Relaxed crystal structures

SrSn4O9 (P321), relaxed in HSE06:
{"group": "P321", "cell": {"a": 11.927, "c": 5.303}, "sites": [["Sr", "3e", 0.3133, 0, 0], ["Sn", "1a", 0, 0, 0], ["Sn", "2d", "1/3", "2/3", 0.0778], ["Sn", "3f", 0.8288, 0, 0.5], ["Sn", "6g", 0.1661, 0.67, 0.5957], ["O", "3f", 0.5205, 0, 0.5], ["O", "6g", 0.0425, 0.1503, 0.245], ["O", "6g", 0.1123, 0.7919, 0.7139], ["O", "6g", 0.1967, 0.5469, 0.807], ["O", "6g", 0.2472, 0.5031, 0.2825]]}

SrSi4O9 (P321), relaxed in HSE06:
{"group": "P321", "cell": {"a": 11.027, "c": 4.495}, "sites": [["Sr", "3e", 0.3303, 0, 0], ["Si", "1a", 0, 0, 0], ["Si", "2d", "1/3", "2/3", 0.1009], ["Si", "3f", 0.8187, 0, 0.5], ["Si", "6g", 0.1482, 0.6621, 0.5932], ["O", "3f", 0.5238, 0, 0.5], ["O", "6g", 0.069, 0.1516, 0.2351], ["O", "6g", 0.1115, 0.7858, 0.6807], ["O", "6g", 0.1832, 0.5926, 0.8726], ["O", "6g", 0.2584, 0.5159, 0.3255]]}
